Relaxed structures from a DFT study of acetone adsorbed on Mo(110), with half a layer of O in threefold hollows (2×1)

They can include metastable forms and reference structures, such as a clean host or a free molecule. Learned potentials proposed many of the starting structures, and made any amorphous part.

A slab (C3H6Mo64O9), relaxed in r2SCAN+rVV10 with the first 32 atoms held:
82
Lattice="10.8912 0 0 -3.6304 10.2683 0 0 0 29" pbc="T T F"
Mo 0.908 1.284 5
Mo 3.63 1.284 5
Mo 6.353 1.284 5
Mo 9.076 1.284 5
Mo 0 3.851 5
Mo 2.723 3.851 5
Mo 5.446 3.851 5
Mo 8.168 3.851 5
Mo -0.908 6.418 5
Mo 1.815 6.418 5
Mo 4.538 6.418 5
Mo 7.261 6.418 5
Mo -1.815 8.985 5
Mo 0.908 8.985 5
Mo 3.63 8.985 5
Mo 6.353 8.985 5
Mo 0 0 7.223
Mo 2.723 0 7.223
Mo 5.446 0 7.223
Mo 8.168 0 7.223
Mo -0.908 2.567 7.223
Mo 1.815 2.567 7.223
Mo 4.538 2.567 7.223
Mo 7.261 2.567 7.223
Mo -1.815 5.134 7.223
Mo 0.908 5.134 7.223
Mo 3.63 5.134 7.223
Mo 6.353 5.134 7.223
Mo -2.723 7.701 7.223
Mo 0 7.701 7.223
Mo 2.723 7.701 7.223
Mo 5.446 7.701 7.223
Mo 3.607 1.293 9.428
Mo 9.062 1.299 9.429
Mo 2.705 3.865 9.426
Mo 8.146 3.872 9.442
Mo 1.799 6.432 9.427
Mo 7.25 6.42 9.45
Mo 0.892 9.008 9.428
Mo 6.331 9.002 9.42
Mo 0.902 1.292 9.486
Mo 6.351 1.29 9.48
Mo 5.432 3.85 9.473
Mo -0.015 3.871 9.492
Mo -0.904 6.431 9.487
Mo 4.541 6.42 9.484
Mo -1.823 8.994 9.476
Mo 3.624 8.994 9.482
Mo 5.334 0.08 11.631
Mo 10.786 0.075 11.637
Mo 4.428 2.659 11.617
Mo 9.876 2.66 11.632
Mo 3.528 5.225 11.625
Mo 2.619 7.781 11.626
Mo 8.062 7.829 11.595
Mo 1.831 2.537 11.698
Mo 7.259 2.521 11.68
Mo 0.93 5.108 11.695
Mo 6.377 5.132 11.734
Mo 8.992 5.162 11.7
Mo 0.017 7.661 11.689
Mo 5.456 7.679 11.69
Mo -0.887 10.242 11.7
Mo 4.561 10.24 11.696
O 1.3 0.909 12.821
O 6.754 0.902 12.815
O 5.838 3.434 12.826
O 0.416 3.476 12.835
O 4.925 6.06 12.836
O -1.401 8.605 12.816
O 4.028 8.619 12.816
O -0.442 6.059 12.854
O 7.768 5.277 13.509
C 7.806 5.099 14.749
H -1.174 4.182 14.826
H 5.7 5.377 14.915
C 9.12 4.896 15.403
H -1.212 5.837 15.365
C 6.549 5.082 15.525
H 6.394 4.063 15.898
H 9.009 4.574 16.435
H 6.65 5.724 16.405

A slab (C3H6Mo64O9), relaxed in r2SCAN+rVV10 with the first 32 atoms held:
82
Lattice="10.8912 0 0 -3.6304 10.2683 0 0 0 29" pbc="T T F"
Mo 0.908 1.284 5
Mo 3.63 1.284 5
Mo 6.353 1.284 5
Mo 9.076 1.284 5
Mo 0 3.851 5
Mo 2.723 3.851 5
Mo 5.446 3.851 5
Mo 8.168 3.851 5
Mo -0.908 6.418 5
Mo 1.815 6.418 5
Mo 4.538 6.418 5
Mo 7.261 6.418 5
Mo -1.815 8.985 5
Mo 0.908 8.985 5
Mo 3.63 8.985 5
Mo 6.353 8.985 5
Mo 0 0 7.223
Mo 2.723 0 7.223
Mo 5.446 0 7.223
Mo 8.168 0 7.223
Mo -0.908 2.567 7.223
Mo 1.815 2.567 7.223
Mo 4.538 2.567 7.223
Mo 7.261 2.567 7.223
Mo -1.815 5.134 7.223
Mo 0.908 5.134 7.223
Mo 3.63 5.134 7.223
Mo 6.353 5.134 7.223
Mo -2.723 7.701 7.223
Mo 0 7.701 7.223
Mo 2.723 7.701 7.223
Mo 5.446 7.701 7.223
Mo 3.616 1.299 9.429
Mo 9.053 1.293 9.428
Mo 2.701 3.871 9.442
Mo 8.15 3.865 9.426
Mo 1.805 6.42 9.45
Mo 7.245 6.432 9.427
Mo 0.885 9.002 9.42
Mo 6.337 9.008 9.428
Mo 0.905 1.29 9.48
Mo 6.348 1.292 9.486
Mo -0.013 3.85 9.473
Mo 5.431 3.871 9.492
Mo -0.904 6.42 9.483
Mo 4.542 6.43 9.488
Mo -1.822 8.994 9.482
Mo 3.623 8.994 9.477
Mo 5.341 0.075 11.637
Mo 10.78 0.08 11.631
Mo 4.43 2.66 11.632
Mo 9.874 2.659 11.616
Mo 8.974 5.225 11.624
Mo 2.617 7.829 11.594
Mo 8.065 7.781 11.626
Mo 1.813 2.521 11.68
Mo 7.277 2.537 11.698
Mo 0.931 5.132 11.733
Mo 6.376 5.108 11.695
Mo 3.546 5.161 11.701
Mo 0.01 7.679 11.69
Mo 5.462 7.66 11.689
Mo -0.884 10.24 11.696
Mo 4.559 10.242 11.7
O 1.308 0.902 12.815
O 6.746 0.909 12.821
O 0.393 3.434 12.825
O 5.862 3.476 12.835
O -0.521 6.06 12.836
O -1.417 8.619 12.816
O 4.045 8.605 12.816
O 5.004 6.059 12.854
O 2.322 5.276 13.509
C 2.36 5.098 14.749
H 4.253 4.151 14.838
H 0.252 5.369 14.91
H 4.251 5.818 15.333
C 3.673 4.891 15.4
C 1.103 5.086 15.525
H 0.953 4.073 15.916
H 3.565 4.593 16.441
H 1.201 5.743 16.394

A slab (C3H6Mo64O9), relaxed in r2SCAN+rVV10 with the first 32 atoms held:
82
Lattice="10.8912 0 0 -3.6304 10.2683 0 0 0 29" pbc="T T F"
Mo 0.908 1.284 5
Mo 3.63 1.284 5
Mo 6.353 1.284 5
Mo 9.076 1.284 5
Mo 0 3.851 5
Mo 2.723 3.851 5
Mo 5.446 3.851 5
Mo 8.168 3.851 5
Mo -0.908 6.418 5
Mo 1.815 6.418 5
Mo 4.538 6.418 5
Mo 7.261 6.418 5
Mo -1.815 8.985 5
Mo 0.908 8.985 5
Mo 3.63 8.985 5
Mo 6.353 8.985 5
Mo 0 0 7.223
Mo 2.723 0 7.223
Mo 5.446 0 7.223
Mo 8.168 0 7.223
Mo -0.908 2.567 7.223
Mo 1.815 2.567 7.223
Mo 4.538 2.567 7.223
Mo 7.261 2.567 7.223
Mo -1.815 5.134 7.223
Mo 0.908 5.134 7.223
Mo 3.63 5.134 7.223
Mo 6.353 5.134 7.223
Mo -2.723 7.701 7.223
Mo 0 7.701 7.223
Mo 2.723 7.701 7.223
Mo 5.446 7.701 7.223
Mo 3.607 1.293 9.428
Mo 9.062 1.299 9.43
Mo 2.705 3.865 9.426
Mo 8.146 3.872 9.443
Mo 1.799 6.433 9.426
Mo 7.25 6.42 9.45
Mo 0.892 9.008 9.428
Mo 6.331 9.003 9.42
Mo 0.902 1.292 9.486
Mo 6.351 1.29 9.48
Mo 5.432 3.85 9.473
Mo -0.015 3.871 9.492
Mo -0.904 6.431 9.487
Mo 4.541 6.42 9.483
Mo -1.823 8.995 9.476
Mo 3.624 8.994 9.482
Mo 5.334 0.081 11.631
Mo 10.786 0.075 11.637
Mo 4.428 2.659 11.617
Mo 9.876 2.661 11.634
Mo 3.529 5.226 11.624
Mo 2.619 7.782 11.625
Mo 8.062 7.83 11.594
Mo 1.831 2.538 11.698
Mo 7.259 2.522 11.681
Mo 0.93 5.108 11.694
Mo 6.377 5.132 11.734
Mo 8.992 5.163 11.7
Mo 0.017 7.662 11.688
Mo 5.456 7.68 11.689
Mo -0.887 10.243 11.7
Mo 4.561 10.241 11.696
O 1.3 0.91 12.821
O 6.754 0.903 12.815
O 5.838 3.435 12.826
O 0.416 3.478 12.835
O 4.924 6.061 12.835
O -1.4 8.605 12.816
O 4.029 8.619 12.816
O -0.441 6.06 12.853
O 7.767 5.291 13.508
C 7.805 5.173 14.755
H -1.144 4.33 14.883
H 5.687 5.382 14.898
H -1.248 6.003 15.35
C -1.772 5.044 15.424
C 6.545 5.166 15.529
H 6.43 4.175 15.984
H 6.619 5.879 16.355
H 9.012 4.764 16.469

A slab (C3H6Mo64O9), relaxed in r2SCAN+rVV10 with the first 32 atoms held:
82
Lattice="10.8912 0 0 -3.6304 10.2683 0 0 0 29" pbc="T T F"
Mo 0.908 1.284 5
Mo 3.63 1.284 5
Mo 6.353 1.284 5
Mo 9.076 1.284 5
Mo 0 3.851 5
Mo 2.723 3.851 5
Mo 5.446 3.851 5
Mo 8.168 3.851 5
Mo -0.908 6.418 5
Mo 1.815 6.418 5
Mo 4.538 6.418 5
Mo 7.261 6.418 5
Mo -1.815 8.985 5
Mo 0.908 8.985 5
Mo 3.63 8.985 5
Mo 6.353 8.985 5
Mo 0 0 7.223
Mo 2.723 0 7.223
Mo 5.446 0 7.223
Mo 8.168 0 7.223
Mo -0.908 2.567 7.223
Mo 1.815 2.567 7.223
Mo 4.538 2.567 7.223
Mo 7.261 2.567 7.223
Mo -1.815 5.134 7.223
Mo 0.908 5.134 7.223
Mo 3.63 5.134 7.223
Mo 6.353 5.134 7.223
Mo -2.723 7.701 7.223
Mo 0 7.701 7.223
Mo 2.723 7.701 7.223
Mo 5.446 7.701 7.223
Mo 3.608 1.301 9.42
Mo 9.06 1.307 9.428
Mo 2.708 3.866 9.429
Mo 8.145 3.86 9.428
Mo 1.793 6.439 9.442
Mo 7.243 6.432 9.426
Mo 0.897 8.987 9.45
Mo 6.337 8.999 9.426
Mo 0.901 1.292 9.482
Mo 6.345 1.293 9.477
Mo -0.003 3.857 9.48
Mo 5.44 3.859 9.486
Mo -0.921 6.417 9.473
Mo 4.523 6.438 9.492
Mo -1.812 8.987 9.483
Mo 3.634 8.998 9.487
Mo 5.339 0.128 11.594
Mo 10.788 0.08 11.625
Mo 4.433 2.642 11.637
Mo 9.872 2.647 11.631
Mo 3.522 5.227 11.632
Mo 8.966 5.226 11.617
Mo 8.066 7.792 11.624
Mo 1.838 2.538 11.696
Mo 7.282 2.541 11.7
Mo 0.905 5.088 11.68
Mo 6.369 5.104 11.698
Mo 0.023 7.7 11.733
Mo 2.639 7.729 11.7
Mo 5.468 7.675 11.695
Mo -0.898 10.246 11.69
Mo 4.555 10.228 11.689
O 1.305 0.917 12.816
O 6.768 0.904 12.816
O 0.4 3.469 12.815
O 5.838 3.477 12.821
O -0.515 6.001 12.826
O 4.954 6.043 12.835
O -1.429 8.627 12.836
O 4.096 8.626 12.854
O 1.414 7.846 13.509
C 1.452 7.67 14.749
H 3.35 6.734 14.84
H -0.658 7.937 14.912
H 3.336 8.399 15.342
C 2.764 7.467 15.403
C 0.195 7.658 15.526
H 0.048 6.645 15.919
H 2.654 7.167 16.442
H 0.293 8.316 16.394

A slab (C3H6Mo64O9), relaxed in r2SCAN+rVV10 with the first 32 atoms held:
82
Lattice="10.8912 0 0 -3.6304 10.2683 0 0 0 29" pbc="T T F"
Mo 0.908 1.284 5
Mo 3.63 1.284 5
Mo 6.353 1.284 5
Mo 9.076 1.284 5
Mo 0 3.851 5
Mo 2.723 3.851 5
Mo 5.446 3.851 5
Mo 8.168 3.851 5
Mo -0.908 6.418 5
Mo 1.815 6.418 5
Mo 4.538 6.418 5
Mo 7.261 6.418 5
Mo -1.815 8.985 5
Mo 0.908 8.985 5
Mo 3.63 8.985 5
Mo 6.353 8.985 5
Mo 0 0 7.223
Mo 2.723 0 7.223
Mo 5.446 0 7.223
Mo 8.168 0 7.223
Mo -0.908 2.567 7.223
Mo 1.815 2.567 7.223
Mo 4.538 2.567 7.223
Mo 7.261 2.567 7.223
Mo -1.815 5.134 7.223
Mo 0.908 5.134 7.223
Mo 3.63 5.134 7.223
Mo 6.353 5.134 7.223
Mo -2.723 7.701 7.223
Mo 0 7.701 7.223
Mo 2.723 7.701 7.223
Mo 5.446 7.701 7.223
Mo 3.618 1.293 9.432
Mo 9.062 1.311 9.414
Mo 2.709 3.855 9.427
Mo 8.143 3.875 9.431
Mo 1.809 6.439 9.441
Mo 7.234 6.436 9.43
Mo 0.901 8.992 9.433
Mo 6.344 9.007 9.417
Mo 0.906 1.29 9.479
Mo 6.351 1.293 9.477
Mo -0.004 3.857 9.479
Mo 5.432 3.867 9.49
Mo -0.912 6.424 9.474
Mo 4.524 6.432 9.52
Mo -1.819 8.992 9.481
Mo 3.626 8.996 9.483
Mo 5.35 0.028 11.628
Mo 10.79 0.089 11.618
Mo 9.87 2.637 11.619
Mo 4.425 2.663 11.62
Mo 3.488 5.151 11.637
Mo 8.927 5.233 11.627
Mo 8.054 7.784 11.638
Mo 1.825 2.513 11.687
Mo 7.269 2.543 11.685
Mo 0.888 5.078 11.664
Mo 6.388 5.107 11.73
Mo 0.001 7.658 11.68
Mo 2.585 7.728 11.729
Mo 5.468 7.696 11.689
Mo -0.869 10.229 11.697
Mo 4.562 10.265 11.657
O 1.31 0.897 12.809
O 6.745 0.916 12.787
O 0.394 3.451 12.807
O 5.859 3.465 12.823
O -0.504 6.022 12.802
O -1.418 8.607 12.81
O 4.099 8.708 12.791
O 5.083 6.123 13.082
O 2.855 6.291 13.353
H 3.669 3.968 14.102
C 4.033 6.111 14.129
H 4.418 8.163 14.747
C 3.988 4.749 14.797
H 4.968 4.481 15.191
C 4.276 7.178 15.173
H 3.262 4.792 15.609
H 5.15 6.898 15.763
H 3.409 7.199 15.835

A slab (C3H6Mo64O9), relaxed in rev-vdW-DF2 with the first 32 atoms held:
82
Lattice="10.9054 0 0 -3.6351 10.2817 0 0 0 29.0377" pbc="T T F"
Mo 0.909 1.286 5.007
Mo 3.635 1.286 5.007
Mo 6.361 1.286 5.007
Mo 9.088 1.286 5.007
Mo 0 3.856 5.007
Mo 2.727 3.856 5.007
Mo 5.453 3.856 5.007
Mo 8.179 3.856 5.007
Mo -0.909 6.426 5.007
Mo 1.817 6.426 5.007
Mo 4.544 6.426 5.007
Mo 7.27 6.426 5.007
Mo -1.817 8.997 5.007
Mo 0.909 8.997 5.007
Mo 3.635 8.997 5.007
Mo 6.361 8.997 5.007
Mo 0 0 7.232
Mo 2.727 0 7.232
Mo 5.453 0 7.232
Mo 8.179 0 7.232
Mo -0.909 2.57 7.232
Mo 1.817 2.57 7.232
Mo 4.544 2.57 7.232
Mo 7.27 2.57 7.232
Mo -1.817 5.141 7.232
Mo 0.909 5.141 7.232
Mo 3.635 5.141 7.232
Mo 6.361 5.141 7.232
Mo -2.727 7.711 7.232
Mo 0 7.711 7.232
Mo 2.727 7.711 7.232
Mo 5.453 7.711 7.232
Mo 3.61 1.296 9.437
Mo 9.072 1.302 9.441
Mo 2.706 3.869 9.436
Mo 1.8 6.442 9.437
Mo 0.891 9.021 9.438
Mo 6.338 9.015 9.431
Mo 0.901 1.293 9.498
Mo 6.358 1.292 9.491
Mo -0.017 3.877 9.504
Mo 5.439 3.856 9.486
Mo 8.155 3.878 9.454
Mo -0.906 6.44 9.497
Mo 4.546 6.427 9.496
Mo 7.259 6.428 9.462
Mo -1.826 9.007 9.488
Mo 3.628 9.005 9.494
Mo 5.337 0.086 11.646
Mo 4.428 2.665 11.631
Mo 9.887 2.667 11.649
Mo 3.527 5.236 11.639
Mo 2.619 7.799 11.639
Mo 8.071 7.843 11.61
Mo 10.795 0.083 11.653
Mo 1.826 2.545 11.707
Mo 7.259 2.531 11.69
Mo 0.924 5.119 11.704
Mo 9.001 5.178 11.715
Mo 0.009 7.678 11.697
Mo 5.456 7.694 11.701
Mo -0.897 10.26 11.708
Mo 4.558 10.26 11.706
Mo 6.376 5.143 11.751
O 1.307 0.913 12.845
O 6.766 0.907 12.839
O 5.84 3.441 12.848
O -1.399 8.619 12.84
O 4.038 8.633 12.839
O 0.421 3.482 12.857
O -0.433 6.072 12.876
O 4.925 6.071 12.86
O 7.776 5.283 13.517
C 7.814 5.117 14.77
H -1.269 4.03 14.908
H 5.697 5.422 14.931
H -1.12 5.74 15.259
C 9.128 4.869 15.417
C 6.556 5.156 15.555
H 6.394 4.163 16.01
H 6.666 5.867 16.392
H 9.022 4.661 16.488

A slab (C3H6Mo64O9), relaxed in vdW-DF2 with the first 32 atoms held:
82
Lattice="11.1831 0 0 -3.7277 10.5435 0 0 0 29.7772" pbc="T T F"
Mo 0.932 1.318 5.134
Mo 3.727 1.318 5.134
Mo 6.523 1.318 5.134
Mo 9.319 1.318 5.134
Mo 0 3.954 5.134
Mo 2.796 3.954 5.134
Mo 5.592 3.954 5.134
Mo 8.387 3.954 5.134
Mo -0.932 6.59 5.134
Mo 1.864 6.59 5.134
Mo 4.66 6.59 5.134
Mo 7.456 6.59 5.134
Mo -1.864 9.226 5.134
Mo 0.932 9.226 5.134
Mo 3.727 9.226 5.134
Mo 6.523 9.226 5.134
Mo 0 0 7.417
Mo 2.796 0 7.417
Mo 5.592 0 7.417
Mo 8.387 0 7.417
Mo -0.932 2.636 7.417
Mo 1.864 2.636 7.417
Mo 4.66 2.636 7.417
Mo 7.456 2.636 7.417
Mo -1.864 5.272 7.417
Mo 0.932 5.272 7.417
Mo 3.727 5.272 7.417
Mo 6.523 5.272 7.417
Mo -2.796 7.907 7.417
Mo 0 7.907 7.417
Mo 2.796 7.907 7.417
Mo 5.592 7.907 7.417
Mo 0.927 1.327 9.743
Mo 3.702 1.33 9.679
Mo 6.524 1.325 9.735
Mo 9.304 1.335 9.683
Mo -0.016 3.977 9.75
Mo 2.775 3.97 9.678
Mo 5.583 3.956 9.731
Mo 8.363 3.978 9.693
Mo -0.926 6.603 9.743
Mo 1.847 6.606 9.678
Mo 4.667 6.59 9.74
Mo 7.446 6.594 9.703
Mo -1.869 9.237 9.731
Mo 3.724 9.235 9.738
Mo 6.497 9.246 9.67
Mo 0.914 9.253 9.678
Mo 5.458 0.084 11.945
Mo 4.523 2.726 11.93
Mo 10.12 2.741 11.947
Mo 3.601 5.365 11.94
Mo 2.671 7.996 11.936
Mo 8.259 8.051 11.906
Mo 11.058 0.075 11.952
Mo 1.889 2.595 12.013
Mo 7.462 2.581 11.993
Mo 0.972 5.236 12.009
Mo 6.555 5.26 12.042
Mo 9.217 5.302 12.011
Mo 0.03 7.861 12
Mo 5.613 7.875 12.003
Mo -0.899 10.509 12.014
Mo 4.694 10.507 12.01
O 1.332 0.921 13.144
O 6.935 0.917 13.138
O 5.983 3.517 13.14
O -1.435 8.824 13.139
O 4.141 8.838 13.138
O 0.429 3.56 13.158
O -0.443 6.218 13.171
O 5.056 6.208 13.156
O 8.002 5.412 13.93
C 8.049 5.353 15.189
H 5.916 5.581 15.349
H -1.224 4.416 15.411
H -1.223 6.14 15.691
C -1.8 5.227 15.869
C 6.781 5.413 15.986
H 6.663 4.47 16.533
H 6.862 6.204 16.74
H 9.273 5.06 16.939
